Relaxed surfaces of Fe2GeO4 (Fd-3m)

Miller indices refer to the conventional cell with roughly a = 8.4 Å. A slab's termination, or an adsorbate's site, needn't be the most stable one. Unless it was free, the lattice is the bulk crystal's, which may come from another functional.

A (100) slab with OH added as an adsorbate (16 Fe, 8 Ge, 1 H and 33 O atoms, net moment 1 μB), relaxed in r2SCAN+U with the first 15 atoms held:
58
Lattice="0.0124 8.4116 0 -8.4257 0 0 0 0 22.6087" pbc="T T F"
Ge -5.269 1.057 5.709
O -4.305 0.091 6.872
Fe -2.127 0.112 6.919
Fe -8.417 1.996 6.919
O -6.238 2.017 6.871
Fe -6.211 4.194 6.921
Fe -4.321 6.326 6.921
O -2.138 2.121 6.976
O -4.2 4.181 6.977
O -6.331 6.339 6.978
O -8.393 8.399 6.977
O -8.17 3.954 7.072
O -2.362 6.566 7.072
Ge -3.129 3.191 7.941
Ge -7.403 7.329 7.941
Fe -6.299 2.081 8.944
Fe -8.389 4.163 8.916
Fe -2.149 6.353 8.916
Fe -4.245 0.04 8.959
O -4.138 2.184 9.044
O -2.045 4.273 8.954
O -0.061 6.249 8.969
O -0.023 2.099 9.101
O -6.331 4.229 9.117
O -4.212 6.307 9.089
O -6.405 8.332 9.081
O -2.07 8.409 9.126
Ge -1.018 1.025 10.092
Ge -5.268 5.278 10.068
O -6.336 6.309 11.034
O -6.373 2.022 11.138
Fe -4.226 2.136 11.142
O -2.034 2.093 11.077
O -8.404 4.128 11.061
Fe -2.116 4.238 11.135
O -4.206 4.29 11.053
O -2.171 6.372 11.062
O -8.407 8.399 11.093
Fe -0.04 6.275 11.162
Fe -6.36 8.381 11.201
O -4.301 8.368 11.151
Ge -7.397 3.096 12.163
Ge -3.195 7.373 12.169
O -2.099 0.047 13.035
O -0.046 2.037 13.101
Fe -2.062 2.053 13.072
O -3.897 2.342 13.139
O -6.404 4.158 13.147
O -6.583 8.119 13.078
Fe -4.179 4.282 13.205
Fe -6.316 6.159 13.189
O -4.129 6.297 13.199
O -0.16 6.294 13.243
O -1.922 4.13 13.276
Fe -0.036 8.364 13.454
Ge -1.01 5.204 14.423
O -0.332 0.116 15.274
H -8.08 0.584 15.77

A (100) slab with O added as an adsorbate (16 Fe, 8 Ge and 33 O atoms, net moment 2 μB), relaxed in r2SCAN+U with the first 15 atoms held:
57
Lattice="0.0124 8.4116 0 -8.4257 0 0 0 0 22.6087" pbc="T T F"
Ge -5.269 1.057 5.709
O -4.305 0.091 6.872
Fe -2.127 0.112 6.919
Fe -8.417 1.996 6.919
O -6.238 2.017 6.871
Fe -6.211 4.194 6.921
Fe -4.321 6.326 6.921
O -2.138 2.121 6.976
O -4.2 4.181 6.977
O -6.331 6.339 6.978
O -8.393 8.399 6.977
O -8.17 3.954 7.072
O -2.362 6.566 7.072
Ge -3.129 3.191 7.941
Ge -7.403 7.329 7.941
Fe -4.24 0.038 8.936
Fe -6.292 2.085 8.936
Fe -8.388 4.157 8.921
Fe -2.148 6.348 8.919
O -2.045 4.267 8.971
O -0.056 6.256 8.976
O -0.019 2.095 9.108
O -4.137 2.186 9.063
O -6.325 4.231 9.094
O -4.206 6.302 9.093
O -6.408 8.338 9.073
O -2.067 8.405 9.113
Ge -1.064 1.06 10.088
Ge -5.263 5.264 10.057
O -2.127 2.109 11.019
O -8.34 4.128 11.02
O -4.231 4.206 11.019
O -6.294 6.332 11.012
O -2.188 6.376 11.024
O -0.015 0.033 11.104
O -4.286 0.068 11.128
O -6.255 2.047 11.128
Fe -0.02 6.269 11.149
Fe -4.17 2.16 11.201
Fe -2.074 4.237 11.193
Fe -6.349 8.377 11.164
Ge -3.181 7.396 12.143
Ge -7.334 3.136 12.157
O -3.956 2.369 13.044
O -6.635 8.171 13.015
O -2.073 8.408 13.04
O 0.002 2.152 13.089
O -6.335 4.207 13.111
O -4.192 6.355 13.118
Fe -1.999 2.136 13.232
Fe -4.193 4.334 13.203
Fe -6.348 6.21 13.203
O -0.078 6.198 13.177
Fe -0.092 8.404 13.202
O -2.031 4.319 13.259
Ge -1.055 5.318 14.402
O -0.137 8.401 14.972

A (100) slab with O added as an adsorbate (16 Fe, 8 Ge and 33 O atoms), relaxed in r2SCAN+U with the first 15 atoms held:
57
Lattice="0.0124 8.4116 0 -8.4257 0 0 0 0 22.6087" pbc="T T F"
Ge -5.269 1.057 5.709
O -4.305 0.091 6.872
Fe -2.127 0.112 6.919
Fe -8.417 1.996 6.919
O -6.238 2.017 6.871
Fe -6.211 4.194 6.921
Fe -4.321 6.326 6.921
O -2.138 2.121 6.976
O -4.2 4.181 6.977
O -6.331 6.339 6.978
O -8.393 8.399 6.977
O -8.17 3.954 7.072
O -2.362 6.566 7.072
Ge -3.129 3.191 7.941
Ge -7.403 7.329 7.941
Fe -4.243 0.036 8.936
Fe -6.292 2.082 8.933
Fe -8.391 4.159 8.921
Fe -2.146 6.351 8.919
O -2.046 4.267 8.974
O -0.055 6.252 8.972
O -0.019 2.103 9.11
O -4.137 2.187 9.063
O -6.328 4.227 9.096
O -4.208 6.3 9.094
O -6.4 8.337 9.067
O -2.074 8.408 9.109
Ge -1.057 1.053 10.087
Ge -5.265 5.262 10.056
O -2.121 2.108 11.02
O -8.344 4.138 11.04
O -4.231 4.206 11.02
O -6.306 6.324 11.014
O -2.183 6.37 11.021
O 0 0.021 11.067
O -4.291 0.065 11.119
O -6.249 2.05 11.121
Fe -4.161 2.152 11.196
Fe -2.073 4.232 11.19
Fe -0.027 6.29 11.152
Fe -6.373 8.381 11.171
Ge -7.331 3.124 12.146
Ge -3.184 7.396 12.133
O -8.407 2.073 13.041
O -3.951 2.381 13.047
O -6.585 8.172 13.036
O -2.08 8.401 13.023
O -6.363 4.201 13.125
O -4.182 6.337 13.109
Fe -2.001 2.114 13.249
Fe -4.183 4.33 13.198
Fe -6.328 6.205 13.188
O -0.103 6.338 13.215
O -1.979 4.322 13.254
Fe -0.062 0.018 13.39
Ge -1.055 5.345 14.414
O -0.461 0.233 15.175

A (100) slab with O added as an adsorbate (16 Fe, 8 Ge and 33 O atoms), relaxed in r2SCAN+U with the first 15 atoms held:
57
Lattice="0.0124 8.4116 0 -8.4257 0 0 0 0 22.6087" pbc="T T F"
Ge -5.269 1.057 5.709
O -4.305 0.091 6.872
Fe -2.127 0.112 6.919
Fe -8.417 1.996 6.919
O -6.238 2.017 6.871
Fe -6.211 4.194 6.921
Fe -4.321 6.326 6.921
O -2.138 2.121 6.976
O -4.2 4.181 6.977
O -6.331 6.339 6.978
O -8.393 8.399 6.977
O -8.17 3.954 7.072
O -2.362 6.566 7.072
Ge -3.129 3.191 7.941
Ge -7.403 7.329 7.941
Fe -4.257 0.033 8.928
Fe -6.287 2.076 8.928
Fe -8.393 4.172 8.913
Fe -2.139 6.347 8.913
O -2.048 4.265 8.966
O -0.058 6.255 8.967
O -0.02 2.113 9.132
O -4.131 2.186 9.067
O -6.322 4.228 9.104
O -4.209 6.292 9.104
O -6.4 8.333 9.067
O -2.085 8.406 9.133
Ge -1.059 1.054 10.109
Ge -5.266 5.26 10.068
O -2.131 2.12 11.024
O -8.335 4.214 11.008
O -4.229 4.193 11.039
O -6.303 6.326 11.039
O -2.196 6.306 11.007
O -8.399 8.4 11.025
O -4.346 0.048 11.102
O -6.199 2.061 11.103
Fe -4.124 2.13 11.201
Fe -2.061 4.204 11.188
Fe -0.045 6.316 11.187
Fe -6.407 8.39 11.2
Ge -7.305 3.165 12.059
Ge -3.226 7.355 12.058
O -2.108 0.035 12.754
O -0.008 2.074 12.761
O -3.87 2.349 13.087
O -6.362 4.208 13.108
O -4.168 6.312 13.107
O -6.661 8.169 13.086
Fe -4.173 4.302 13.199
Fe -6.36 6.217 13.199
O -1.917 4.152 13.306
O -0.191 6.369 13.306
Fe -0.15 0.103 13.443
Fe -1.967 2.004 13.442
Ge -1.065 5.269 14.455
O -1.06 1.051 14.753

A (100) slab with O2H added as an adsorbate (16 Fe, 8 Ge, 1 H and 34 O atoms, net moment 1 μB), relaxed in r2SCAN+U with the first 15 atoms held:
59
Lattice="0.0124 8.4116 0 -8.4257 0 0 0 0 22.6087" pbc="T T F"
Ge -5.269 1.057 5.709
O -4.305 0.091 6.872
Fe -2.127 0.112 6.919
Fe -8.417 1.996 6.919
O -6.238 2.017 6.871
Fe -6.211 4.194 6.921
Fe -4.321 6.326 6.921
O -2.138 2.121 6.976
O -4.2 4.181 6.977
O -6.331 6.339 6.978
O -8.393 8.399 6.977
O -8.17 3.954 7.072
O -2.362 6.566 7.072
Ge -3.129 3.191 7.941
Ge -7.403 7.329 7.941
Fe -4.252 0.027 8.933
Fe -6.301 2.071 8.935
Fe -8.388 4.169 8.918
Fe -2.141 6.359 8.92
O -2.05 4.268 8.971
O -0.059 6.253 8.974
O -2.099 0.005 9.114
O -0.032 2.112 9.114
O -4.13 2.185 9.071
O -6.324 4.219 9.096
O -4.204 6.293 9.095
O -6.394 8.334 9.063
Ge -1.057 1.051 10.093
Ge -5.265 5.258 10.053
O -8.351 4.154 11.023
O -4.222 4.199 11.015
O -6.299 6.312 11.021
O -2.192 6.374 11.037
O -8.406 8.407 11.022
O -4.3 0.061 11.117
O -6.251 2.049 11.12
O -2.115 2.091 11.069
Fe -4.162 2.139 11.172
Fe -2.076 4.234 11.161
Fe -0.035 6.296 11.188
Fe -6.378 8.368 11.199
Ge -7.343 3.131 12.129
Ge -3.202 7.397 12.138
O -2.131 0.043 13.002
O -0.017 2.13 13.027
O -3.942 2.357 13.037
O -6.347 4.183 13.118
O -4.164 6.323 13.128
O -6.57 8.137 13.052
O -1.998 4.168 13.247
Fe -4.192 4.323 13.186
Fe -6.343 6.187 13.194
O -0.122 6.194 13.246
Fe -0.1 0.006 13.318
Fe -2.046 2.066 13.347
Ge -0.992 5.144 14.415
O -1.74 1.782 15.217
O -0.713 0.765 15.382
H -8.398 1.31 15.684

A (100) slab with O2H added as an adsorbate (16 Fe, 8 Ge, 1 H and 34 O atoms, net moment 1 μB), relaxed in r2SCAN+U with the first 15 atoms held:
59
Lattice="0.0124 8.4116 0 -8.4257 0 0 0 0 22.6087" pbc="T T F"
Ge -5.269 1.057 5.709
O -4.305 0.091 6.872
Fe -2.127 0.112 6.919
Fe -8.417 1.996 6.919
O -6.238 2.017 6.871
Fe -6.211 4.194 6.921
Fe -4.321 6.326 6.921
O -2.138 2.121 6.976
O -4.2 4.181 6.977
O -6.331 6.339 6.978
O -8.393 8.399 6.977
O -8.17 3.954 7.072
O -2.362 6.566 7.072
Ge -3.129 3.191 7.941
Ge -7.403 7.329 7.941
Fe -4.245 0.039 8.936
Fe -6.284 2.084 8.933
Fe -8.398 4.152 8.911
Fe -2.155 6.344 8.911
O -2.048 4.267 8.977
O -0.062 6.251 8.998
O -0.013 2.107 9.135
O -4.137 2.184 9.05
O -6.335 4.238 9.09
O -4.209 6.304 9.12
O -6.392 8.338 9.056
O -2.073 8.396 9.105
Ge -1.06 1.041 10.094
Ge -5.283 5.265 10.065
O -2.121 2.09 11.005
O -4.234 4.214 11.01
O -8.34 4.271 11.016
O -6.38 6.334 10.993
O -2.088 6.363 11.035
O -8.408 8.342 11.004
O -4.268 0.041 11.105
O -6.244 2.083 11.089
Fe -6.343 0.029 11.194
Fe -4.119 2.141 11.2
Fe -2.08 4.18 11.221
Fe -0.036 6.314 11.187
Ge -7.32 3.171 12.127
Ge -3.172 7.387 12.151
O 0 2.173 12.952
O -3.98 2.364 13.03
O -6.551 8.194 13.018
O -6.337 4.245 13.089
O -0.065 6.239 13.129
O -4.197 6.311 13.058
O -2.11 8.359 13.078
Fe -4.191 4.307 13.2
Fe -6.314 6.248 13.175
Fe -0.11 0.102 13.313
O -2.031 4.327 13.256
Fe -2.071 2.073 13.603
Ge -0.997 5.258 14.376
O -0.524 0.614 15.373
O -1.407 1.807 15.421
H -8.18 0.959 15.84

A (100) slab with O2H added as an adsorbate (16 Fe, 8 Ge, 1 H and 34 O atoms, net moment 1 μB), relaxed in r2SCAN+U with the first 15 atoms held:
59
Lattice="0.0124 8.4116 0 -8.4257 0 0 0 0 22.6087" pbc="T T F"
Ge -5.269 1.057 5.709
O -4.305 0.091 6.872
Fe -2.127 0.112 6.919
Fe -8.417 1.996 6.919
O -6.238 2.017 6.871
Fe -6.211 4.194 6.921
Fe -4.321 6.326 6.921
O -2.138 2.121 6.976
O -4.2 4.181 6.977
O -6.331 6.339 6.978
O -8.393 8.399 6.977
O -8.17 3.954 7.072
O -2.362 6.566 7.072
Ge -3.129 3.191 7.941
Ge -7.403 7.329 7.941
Fe -4.256 0.016 8.941
Fe -6.309 2.065 8.936
Fe -8.385 4.169 8.92
Fe -2.148 6.359 8.922
O -2.047 4.274 8.963
O -0.059 6.252 8.979
O -2.101 0.005 9.096
O -0.032 2.111 9.097
O -4.134 2.184 9.072
O -6.325 4.214 9.105
O -4.206 6.285 9.096
O -6.394 8.335 9.056
Ge -1.03 1.022 10.063
Ge -5.271 5.262 10.069
O -0.001 0.007 11.04
O -2.106 2.086 11.036
O -8.381 4.113 11.046
O -4.201 4.203 11.015
O -6.291 6.298 11.045
O -4.263 0.073 11.123
O -6.274 2.068 11.13
Fe -4.232 2.144 11.145
O -2.197 6.415 11.055
Fe -2.072 4.29 11.156
Fe -0.013 6.306 11.184
Fe -6.381 8.35 11.217
Ge -7.356 3.125 12.178
Ge -3.187 7.426 12.189
Fe -2.009 2.066 13.032
O -3.916 2.339 13.007
O -6.491 8.18 13.021
O -2.127 0.095 13.102
O -0.036 2.094 13.092
O -6.344 4.178 13.136
Fe -4.196 4.325 13.187
O -0.181 6.156 13.177
O -4.115 6.326 13.179
O -1.994 4.096 13.266
Fe -6.387 6.229 13.371
Fe -0.014 8.34 13.623
Ge -1.032 5.198 14.422
O -6.967 6.786 15.424
O -8.096 7.738 15.472
H -6.313 7.28 15.933

A (100) slab with O2H added as an adsorbate (16 Fe, 8 Ge, 1 H and 34 O atoms, net moment 1 μB), relaxed in r2SCAN+U with the first 15 atoms held:
59
Lattice="0.0124 8.4116 0 -8.4257 0 0 0 0 22.6087" pbc="T T F"
Ge -5.269 1.057 5.709
O -4.305 0.091 6.872
Fe -2.127 0.112 6.919
Fe -8.417 1.996 6.919
O -6.238 2.017 6.871
Fe -6.211 4.194 6.921
Fe -4.321 6.326 6.921
O -2.138 2.121 6.976
O -4.2 4.181 6.977
O -6.331 6.339 6.978
O -8.393 8.399 6.977
O -8.17 3.954 7.072
O -2.362 6.566 7.072
Ge -3.129 3.191 7.941
Ge -7.403 7.329 7.941
Fe -4.249 0.025 8.944
Fe -8.386 4.168 8.914
Fe -2.142 6.357 8.915
Fe -6.301 2.064 8.953
O -2.046 4.27 8.967
O -0.062 6.249 8.951
O -6.399 8.334 9.048
O -2.092 0.01 9.112
O -0.038 2.109 9.139
O -4.124 2.188 9.082
O -6.32 4.211 9.089
O -4.203 6.288 9.114
Ge -1.086 1.068 10.112
Ge -5.265 5.242 10.066
O -8.368 4.172 11.048
O -4.194 4.208 11.034
O -2.141 6.378 11.05
O -0.085 0.008 11.111
O -4.193 0.083 11.126
O -2.124 2.118 11.104
O -6.224 2.159 11.134
O -6.324 6.228 11.056
Fe 0.004 6.301 11.134
Fe -4.183 2.136 11.192
Fe -2.068 4.251 11.164
Fe -6.331 8.389 11.161
Ge -7.332 3.165 12.135
Ge -3.154 7.413 12.139
O -2.091 0.065 13.044
O -0.008 2.078 12.972
O -3.937 2.394 13.08
O -4.132 6.349 13.136
Fe -0.06 0.035 13.183
O -6.4 4.219 13.191
Fe -4.205 4.353 13.19
Fe -6.34 6.236 13.2
O -6.627 8.173 13.167
Fe -2.053 2.107 13.345
O -1.948 4.192 13.275
O -0.184 6.367 13.282
Ge -1.05 5.271 14.432
O -0.548 0.707 15.203
O -1.582 1.735 15.191
H -8.209 1.225 15.498

A (100) slab (16 Fe, 8 Ge and 32 O atoms), relaxed in r2SCAN+U with the first 15 atoms held:
56
Lattice="0.0124 8.4116 0 -8.4257 0 0 0 0 22.6087" pbc="T T F"
Ge -5.269 1.057 5.709
O -4.305 0.091 6.872
Fe -2.127 0.112 6.919
Fe -8.417 1.996 6.919
O -6.238 2.017 6.871
Fe -6.211 4.194 6.921
Fe -4.321 6.326 6.921
O -2.138 2.121 6.976
O -4.2 4.181 6.977
O -6.331 6.339 6.978
O -8.393 8.399 6.977
O -8.17 3.954 7.072
O -2.362 6.566 7.072
Ge -3.129 3.191 7.941
Ge -7.403 7.329 7.941
Fe -4.241 0.031 8.948
Fe -8.382 4.166 8.917
Fe -2.145 6.35 8.915
Fe -6.293 2.072 8.959
O -2.043 4.269 8.974
O -0.06 6.245 8.955
O -6.392 8.338 9.043
O -2.093 0.003 9.09
O -0.026 2.112 9.111
O -4.131 2.189 9.078
O -6.321 4.215 9.09
O -4.199 6.294 9.119
Ge -1.097 1.084 10.062
Ge -5.263 5.243 10.068
O -2.122 2.13 11.042
O -4.205 4.214 11.04
O -6.327 6.235 11.048
O -0.083 0.033 11.069
O -8.355 4.133 11.082
Fe -8.409 6.278 11.132
O -2.118 6.396 11.066
Fe -6.292 8.386 11.136
O -4.151 0.09 11.15
Fe -4.194 2.148 11.222
O -6.243 2.152 11.163
Fe -2.067 4.256 11.181
Ge -7.327 3.153 12.199
Ge -3.124 7.422 12.183
Fe -0.045 0.045 13.043
O -8.415 2.07 13.123
O -3.96 2.408 13.082
O -4.142 6.368 13.148
O -6.619 8.198 13.129
O -2.045 0.009 13.163
Fe -2.021 2.175 13.224
O -6.399 4.232 13.224
Fe -4.207 4.361 13.205
Fe -6.328 6.252 13.201
O -1.971 4.337 13.267
O -0.127 6.4 13.27
Ge -1.094 5.392 14.418

A (100) slab with OH added as an adsorbate (16 Fe, 8 Ge, 1 H and 33 O atoms, net moment 1 μB), relaxed in r2SCAN+U with the first 15 atoms held:
58
Lattice="0.0124 8.4116 0 -8.4257 0 0 0 0 22.6087" pbc="T T F"
Ge -5.269 1.057 5.709
O -4.305 0.091 6.872
Fe -2.127 0.112 6.919
Fe -8.417 1.996 6.919
O -6.238 2.017 6.871
Fe -6.211 4.194 6.921
Fe -4.321 6.326 6.921
O -2.138 2.121 6.976
O -4.2 4.181 6.977
O -6.331 6.339 6.978
O -8.393 8.399 6.977
O -8.17 3.954 7.072
O -2.362 6.566 7.072
Ge -3.129 3.191 7.941
Ge -7.403 7.329 7.941
Fe -4.261 0.011 8.944
Fe -8.382 4.172 8.915
Fe -2.139 6.355 8.916
Fe -6.308 2.063 8.953
O -2.041 4.271 8.959
O -0.06 6.25 8.954
O -2.115 0.003 9.091
O -0.035 2.115 9.111
O -4.136 2.193 9.081
O -6.314 4.221 9.106
O -4.206 6.277 9.13
O -6.394 8.327 9.051
Ge -1.082 1.058 10.067
Ge -5.29 5.268 10.098
O -2.119 2.14 11.028
O -0.105 0.003 11.059
O -4.167 0.075 11.138
O -6.24 2.136 11.131
O -8.347 4.166 11.056
O -4.203 4.207 11.067
Fe -2.035 4.25 11.149
O -6.312 6.233 11.13
Fe -8.415 6.317 11.148
O -2.151 6.354 11.064
Fe -4.194 2.09 11.162
Fe -6.349 8.369 11.184
Ge -7.312 3.166 12.156
Ge -3.148 7.395 12.164
O -3.955 2.422 13.044
O -4.224 6.298 13.04
O -6.225 4.231 13.063
Fe -4.242 4.311 13.079
Fe -0.103 0.01 13.206
O -8.409 2.227 13.151
Fe -1.983 2.151 13.193
O -6.593 8.157 13.163
O -2.109 8.372 13.188
O -2.18 4.378 13.291
O 0.006 6.129 13.265
Fe -6.339 6.311 13.447
Ge -1.048 5.262 14.439
O -6.053 5.907 15.24
H -5.74 6.647 15.77
